Relaxed crystal structures

Fe14O15 (P-1), relaxed in r2SCAN+U:
{"group": "P-1", "cell": {"a": 6.807, "b": 6.823, "c": 8.019, "alpha": 114.44, "beta": 114.88, "gamma": 90.29}, "sites": [["Fe", "2i", 0.0416, 0.431, 0.6764], ["Fe", "2i", 0.1194, 0.304, 0.0007], ["Fe", "2i", 0.1605, 0.1682, 0.3208], ["Fe", "2i", 0.2441, 0.0412, 0.6729], ["Fe", "2i", 0.3023, 0.8813, 0.9974], ["Fe", "2i", 0.3706, 0.7602, 0.3264], ["Fe", "2i", 0.4302, 0.6312, 0.6736], ["O", "1a", 0, 0, 0], ["O", "2i", 0.0914, 0.8851, 0.3464], ["O", "2i", 0.112, 0.7311, 0.6503], ["O", "2i", 0.1723, 0.6104, 0.9893], ["O", "2i", 0.263, 0.4572, 0.333], ["O", "2i", 0.3322, 0.3256, 0.6382], ["O", "2i", 0.3756, 0.1692, 0.9831], ["O", "2i", 0.4564, 0.0817, 0.3306]]}

AgFeO2 (P63/mmc), relaxed in r2SCAN+U:
{"group": "P6_3/mmc", "cell": {"a": 3.043, "c": 12.448}, "sites": [["Ag", "2c", "1/3", "2/3", 0.25], ["Fe", "2a", 0, 0, 0], ["O", "4f", "1/3", "2/3", 0.0823]]}

Fe4Ta2O9 (Cc), relaxed in r2SCAN+U:
{"group": "Cc", "cell": {"a": 9.067, "b": 5.239, "c": 14.268, "beta": 90.21}, "sites": [["Fe", "4a", 0, 0.0046, 0], ["Fe", "4a", 0.0036, 0.0115, 0.294], ["Fe", "4a", 0.3333, 0.0056, 0.116], ["Fe", "4a", 0.3354, 0.0157, 0.3223], ["Ta", "4a", 0.1636, 0.4914, 0.9515], ["Ta", "4a", 0.1693, 0.482, 0.6651], ["O", "4a", 0.0029, 0.3289, 0.7235], ["O", "4a", 0.0066, 0.3293, 0.3891], ["O", "4a", 0.02, 0.3683, 0.0603], ["O", "4a", 0.1559, 0.1676, 0.8943], ["O", "4a", 0.1615, 0.2082, 0.5555], ["O", "4a", 0.1873, 0.1879, 0.2224], ["O", "4a", 0.3029, 0.3684, 0.059], ["O", "4a", 0.3255, 0.3039, 0.7228], ["O", "4a", 0.3368, 0.3679, 0.3972]]}

BaGdFe4O7 (P21), relaxed in r2SCAN+U:
{"group": "P2_1", "cell": {"a": 6.316, "b": 10.466, "c": 6.445, "beta": 119.15}, "sites": [["Ba", "2a", 0.2044, 0, 0.381], ["Gd", "2a", 0.1545, 0.3748, 0.3142], ["Fe", "2a", 0.1395, 0.1878, 0.8085], ["Fe", "2a", 0.3153, 0.6885, 0.1787], ["Fe", "2a", 0.3438, 0.6732, 0.6861], ["Fe", "2a", 0.4979, 0.4354, 0.0074], ["O", "2a", 0.0194, 0.7254, 0.546], ["O", "2a", 0.0297, 0.797, 0.0708], ["O", "2a", 0.1659, 0.003, 0.7798], ["O", "2a", 0.3591, 0.4925, 0.6751], ["O", "2a", 0.3683, 0.5063, 0.2054], ["O", "2a", 0.4848, 0.2365, 0.4631], ["O", "2a", 0.496, 0.2407, 0.9975]]}

AgFeO2 (R-3m), relaxed in r2SCAN+U:
{"group": "R-3m", "cell": {"a": 3.043, "c": 18.672}, "sites": [["Ag", "3a", 0, 0, 0], ["Fe", "3b", 0, 0, 0.5], ["O", "6c", 0, 0, 0.1118]]}
